Relaxed surfaces of FeMoB2O6 (R-3)

Miller indices refer to the conventional cell with roughly a = 4.7 Å, c = 14.9 Å. A slab's termination, or an adsorbate's site, needn't be the most stable one. Unless it was free, the lattice is the bulk crystal's, which may come from another functional.

A (01-12) slab with CO added as an adsorbate (12 B, 1 C, 6 Fe, 6 Mo and 37 O atoms, net moment 12 μB), relaxed in r2SCAN+U with the first 16 atoms held:
62
Lattice="4.7135 5.6618 0 -4.7135 5.6618 0 0 0 27.4084" pbc="T T F"
O -3.462 4.766 7.281
O 1.25 4.767 7.282
B -0.062 4.743 7.629
B -0.062 10.404 7.627
O -0.874 5.854 7.801
O 3.84 5.853 7.8
O -0.712 3.556 8.008
O -0.712 9.217 8.006
Mo -2.265 4.538 8.791
Mo 2.45 4.536 8.79
Fe -0.007 1.704 8.855
Fe -0.006 7.366 8.857
O 1.679 2.718 9.536
O 1.679 8.381 9.536
O -3.83 5.573 9.745
O 0.884 5.573 9.745
O -1.303 4.983 10.556
O 3.414 4.985 10.557
B -2.379 7.849 10.636
B 2.332 7.847 10.633
O -1.007 2.177 10.672
B 0.07 4.992 10.671
O -1.004 7.85 10.676
B 0.073 10.656 10.673
O -3.087 7.332 11.702
O 1.631 7.337 11.705
O 0.662 4.382 11.764
O 0.668 10.053 11.772
Fe 2.354 5.444 12.442
Mo -0.016 2.604 12.451
Fe -2.358 5.442 12.456
Mo -0.003 8.276 12.46
O -0.662 6.487 13.13
O -0.678 0.82 13.162
O -1.656 3.547 13.205
O -1.649 9.219 13.169
O 0.983 3.049 14.205
B 2.359 3.026 14.225
B -0.059 5.889 14.227
B -0.073 0.208 14.25
B -2.356 3.043 14.282
O 1.315 5.908 14.341
O 0.984 8.704 14.265
O -3.416 5.901 14.365
O -0.86 5.307 15.162
O 3.833 5.273 15.182
O -1.698 8.12 15.29
O -1.679 2.511 15.371
Fe 0.013 3.526 16.028
Mo 2.291 6.349 16.102
Mo -2.426 6.355 16.109
Fe -0.053 9.146 16.134
O 0.761 1.738 16.907
O 0.742 7.319 16.896
O 0.91 5.022 17.106
O -3.803 5.111 17.133
B 0.108 0.56 17.295
B 0.091 6.128 17.272
O -1.219 6.118 17.624
O 3.499 6.208 17.624
C -1.252 9.155 18.157
O -1.63 9.081 19.212

A (01-12) slab with CO added as an adsorbate (12 B, 1 C, 6 Fe, 6 Mo and 37 O atoms, net moment 12 μB), relaxed in r2SCAN+U with the first 16 atoms held:
62
Lattice="4.7135 5.6618 0 -4.7135 5.6618 0 0 0 27.4084" pbc="T T F"
O -3.462 4.766 7.281
O 1.25 4.767 7.282
B -0.062 4.743 7.629
B -0.062 10.404 7.627
O -0.874 5.854 7.801
O 3.84 5.853 7.8
O -0.712 3.556 8.008
O -0.712 9.217 8.006
Mo -2.265 4.538 8.791
Mo 2.45 4.536 8.79
Fe -0.007 1.704 8.855
Fe -0.006 7.366 8.857
O 1.679 2.718 9.536
O 1.679 8.381 9.536
O -3.83 5.573 9.745
O 0.884 5.573 9.745
O -1.302 4.984 10.556
O 3.413 4.985 10.557
B 2.332 7.847 10.633
B -2.378 7.85 10.636
O -1.007 2.18 10.671
B 0.071 4.993 10.671
O -1.003 7.851 10.677
B 0.072 10.656 10.673
O -3.086 7.336 11.703
O 1.631 7.334 11.704
O 0.662 4.382 11.766
O 0.669 10.053 11.77
Fe -2.359 5.44 12.449
Fe 2.352 5.441 12.442
Mo -0.015 2.606 12.452
Mo 0 8.277 12.464
O -0.677 0.822 13.15
O -0.667 6.486 13.128
O -1.655 3.544 13.204
O -1.643 9.218 13.184
B -0.08 0.211 14.241
O 0.994 3.035 14.217
B 2.37 3.018 14.24
B -0.067 5.886 14.223
B -2.364 3.043 14.28
O 1.306 5.904 14.34
O 0.978 8.709 14.26
O -3.42 5.891 14.353
O -0.871 5.298 15.153
O 3.825 5.297 15.179
O -1.678 8.109 15.305
O -1.685 2.509 15.369
Fe 0.008 3.519 16.024
Mo -2.437 6.336 16.096
Mo 2.273 6.356 16.099
Fe -0.087 9.177 16.182
O 0.756 1.711 16.895
O 0.723 7.309 16.902
O 0.899 5.013 17.101
O -3.834 5.08 17.124
B 0.086 0.545 17.285
B 0.079 6.117 17.273
O -1.236 6.099 17.614
O 3.484 6.212 17.626
C -1.31 9.127 18.118
O -1.709 9.065 19.166

A (01-12) slab with H2O added as an adsorbate (12 B, 6 Fe, 2 H, 6 Mo and 37 O atoms, net moment 12 μB), relaxed in r2SCAN+U with the first 16 atoms held:
63
Lattice="4.7135 5.6618 0 -4.7135 5.6618 0 0 0 27.4084" pbc="T T F"
O -3.462 4.766 7.281
O 1.25 4.767 7.282
B -0.062 4.743 7.629
B -0.062 10.404 7.627
O -0.874 5.854 7.801
O 3.84 5.853 7.8
O -0.712 3.556 8.008
O -0.712 9.217 8.006
Mo -2.265 4.538 8.791
Mo 2.45 4.536 8.79
Fe -0.007 1.704 8.855
Fe -0.006 7.366 8.857
O 1.679 2.718 9.536
O 1.679 8.381 9.536
O -3.83 5.573 9.745
O 0.884 5.573 9.745
O -1.301 4.988 10.56
O 3.407 4.986 10.556
B -2.367 7.844 10.625
B 2.325 7.843 10.636
O -1.003 2.167 10.657
B 0.071 5.006 10.676
O -1 7.847 10.676
B 0.066 10.65 10.669
O -3.075 7.304 11.684
O 1.638 7.353 11.718
O 0.684 4.4 11.761
O 0.642 10.04 11.774
Mo 0.004 2.607 12.396
Fe 2.362 5.431 12.492
Fe -2.375 5.499 12.483
Mo -0.018 8.284 12.479
O -1.634 3.664 13.117
O -0.661 0.81 13.172
O -0.644 6.516 13.199
O -1.67 9.184 13.258
B -2.329 3.125 14.148
O 0.919 2.942 14.153
B -0.06 0.23 14.287
B 2.301 2.952 14.292
B -0.032 5.959 14.316
O 1.041 8.736 14.256
O -3.428 5.857 14.446
O 1.343 5.935 14.386
H -0.559 2.567 14.927
O -1.531 2.501 15.145
O 3.796 5.369 15.256
O -0.758 5.46 15.344
O -1.786 8.097 15.394
Mo 2.259 6.508 16.138
Fe -0.021 9.37 16.07
Mo -2.364 6.275 16.319
Fe 0.039 3.899 16.882
O 0.857 7.73 16.86
O 0.779 2.043 17.047
O -1.876 4.351 17.137
O -3.999 5.43 17.253
B 0.03 0.948 17.39
O 0.938 5.536 17.456
B 0.135 6.689 17.487
O 3.417 6.631 17.671
O -1.13 6.843 17.842
H -2.288 4.307 18.004

A (01-12) slab with H2O added as an adsorbate (12 B, 6 Fe, 2 H, 6 Mo and 37 O atoms, net moment 12 μB), relaxed in r2SCAN+U with the first 16 atoms held:
63
Lattice="4.7135 5.6618 0 -4.7135 5.6618 0 0 0 27.4084" pbc="T T F"
O -3.462 4.766 7.281
O 1.25 4.767 7.282
B -0.062 4.743 7.629
B -0.062 10.404 7.627
O -0.874 5.854 7.801
O 3.84 5.853 7.8
O -0.712 3.556 8.008
O -0.712 9.217 8.006
Mo -2.265 4.538 8.791
Mo 2.45 4.536 8.79
Fe -0.007 1.704 8.855
Fe -0.006 7.366 8.857
O 1.679 2.718 9.536
O 1.679 8.381 9.536
O -3.83 5.573 9.745
O 0.884 5.573 9.745
O -1.3 4.985 10.558
O 3.411 4.983 10.556
B -2.381 7.847 10.634
B 2.335 7.85 10.636
O -1.003 2.189 10.677
B 0.073 4.995 10.673
O -1.007 7.842 10.672
B 0.07 10.654 10.671
O -3.083 7.333 11.704
O 1.628 7.336 11.703
O 0.67 4.391 11.77
O 0.661 10.044 11.766
Fe -2.361 5.442 12.441
Mo -0.001 2.615 12.462
Fe 2.355 5.438 12.451
Mo -0.014 8.268 12.452
O -0.667 0.822 13.129
O -0.677 6.484 13.148
O -1.645 3.559 13.181
O -1.653 9.204 13.209
B -0.065 0.225 14.223
B -2.344 3.02 14.238
B -0.085 5.876 14.244
O 0.993 8.7 14.219
O 0.977 3.045 14.256
B 2.35 3.038 14.281
O -3.405 5.909 14.34
O 1.288 5.894 14.358
O -0.897 5.301 15.179
O 3.85 5.298 15.158
O -1.677 2.443 15.296
O -1.689 8.164 15.372
Fe 0.002 9.178 16.026
Mo -2.445 6.345 16.102
Mo 2.279 6.342 16.089
Fe -0.058 3.502 16.179
O 0.728 1.633 16.899
O 0.766 7.393 16.934
O -3.823 5.005 17.124
O 0.893 5.098 17.113
B 0.072 0.455 17.281
B 0.1 6.215 17.298
O 3.47 6.111 17.619
O -1.22 6.204 17.641
O -1.226 3.508 18.038
H -1.969 2.911 18.176
H -1.543 4.414 18.201

A (01-12) slab with H2O added as an adsorbate (12 B, 6 Fe, 2 H, 6 Mo and 37 O atoms, net moment 12 μB), relaxed in r2SCAN+U with the first 16 atoms held:
63
Lattice="4.7135 5.6618 0 -4.7135 5.6618 0 0 0 27.4084" pbc="T T F"
O -3.462 4.766 7.281
O 1.25 4.767 7.282
B -0.062 4.743 7.629
B -0.062 10.404 7.627
O -0.874 5.854 7.801
O 3.84 5.853 7.8
O -0.712 3.556 8.008
O -0.712 9.217 8.006
Mo -2.265 4.538 8.791
Mo 2.45 4.536 8.79
Fe -0.007 1.704 8.855
Fe -0.006 7.366 8.857
O 1.679 2.718 9.536
O 1.679 8.381 9.536
O -3.83 5.573 9.745
O 0.884 5.573 9.745
O -1.3 4.985 10.558
O 3.411 4.983 10.555
B -2.381 7.847 10.634
B 2.335 7.85 10.636
O -1.004 2.188 10.677
B 0.073 4.995 10.673
O -1.007 7.843 10.673
B 0.07 10.654 10.671
O -3.084 7.334 11.704
O 1.628 7.336 11.703
O 0.67 4.391 11.769
O 0.661 10.044 11.766
Fe -2.362 5.442 12.442
Fe 2.354 5.439 12.448
Mo -0.002 2.614 12.463
Mo -0.014 8.269 12.453
O -0.67 0.819 13.133
O -0.676 6.485 13.148
O -1.645 3.559 13.178
O -1.652 9.208 13.207
B -0.067 0.226 14.229
B -2.342 3.023 14.239
B -0.086 5.873 14.242
O 0.995 8.701 14.22
O 0.978 3.044 14.252
B 2.35 3.04 14.278
O -3.408 5.905 14.342
O 1.289 5.891 14.355
O -0.895 5.296 15.176
O 3.848 5.303 15.169
O -1.674 2.448 15.296
O -1.687 8.164 15.367
Fe 0.005 9.178 16.029
Mo 2.27 6.348 16.083
Mo -2.441 6.351 16.102
Fe -0.06 3.506 16.188
O 0.732 1.641 16.903
O 0.751 7.384 16.922
O -3.828 5.009 17.138
O 0.9 5.094 17.109
B 0.073 0.466 17.283
B 0.092 6.202 17.292
O 3.469 6.145 17.628
O -1.228 6.186 17.629
O -1.23 3.427 18.043
H -1.852 4.148 18.209
H -1.649 2.593 18.289

A (01-12) slab (12 B, 6 Fe, 6 Mo and 36 O atoms, net moment 12 μB), relaxed in r2SCAN+U with the first 16 atoms held:
60
Lattice="4.7135 5.6618 0 -4.7135 5.6618 0 0 0 27.4084" pbc="T T F"
O -3.462 4.766 7.281
O 1.25 4.767 7.282
B -0.062 4.743 7.629
B -0.062 10.404 7.627
O -0.874 5.854 7.801
O 3.84 5.853 7.8
O -0.712 3.556 8.008
O -0.712 9.217 8.006
Mo -2.265 4.538 8.791
Mo 2.45 4.536 8.79
Fe -0.007 1.704 8.855
Fe -0.006 7.366 8.857
O 1.679 2.718 9.536
O 1.679 8.381 9.536
O -3.83 5.573 9.745
O 0.884 5.573 9.745
O -1.301 4.982 10.559
O 3.413 4.982 10.558
B -2.379 7.847 10.634
B 2.335 7.848 10.633
O -1.005 2.184 10.672
B 0.072 4.994 10.673
O -1.005 7.846 10.673
B 0.072 10.655 10.673
O -3.084 7.335 11.703
O 1.63 7.335 11.702
O 0.667 4.388 11.77
O 0.667 10.05 11.77
Mo -0.005 2.608 12.453
Fe -2.362 5.439 12.454
Fe 2.352 5.439 12.454
Mo -0.005 8.27 12.454
O -0.678 0.828 13.138
O -0.678 6.49 13.138
O -1.64 3.543 13.205
O -1.641 9.205 13.205
B -0.082 0.223 14.235
O 0.994 3.032 14.235
B -0.082 5.885 14.235
O 0.994 8.695 14.235
B -2.345 3.031 14.274
B 2.368 3.03 14.274
O -3.423 5.897 14.35
O 1.29 5.897 14.35
O -0.895 5.304 15.163
O 3.819 5.304 15.163
O -1.689 2.497 15.371
O -1.69 8.159 15.371
Fe -0.005 3.513 16.051
Mo -2.46 6.342 16.118
Mo 2.253 6.342 16.118
Fe -0.006 9.176 16.05
O 0.702 1.661 16.901
O 0.702 7.323 16.901
O -3.851 5.025 17.107
O 0.862 5.026 17.107
B 0.051 0.475 17.281
B 0.051 6.137 17.281
O -1.262 6.113 17.627
O 3.452 6.112 17.626
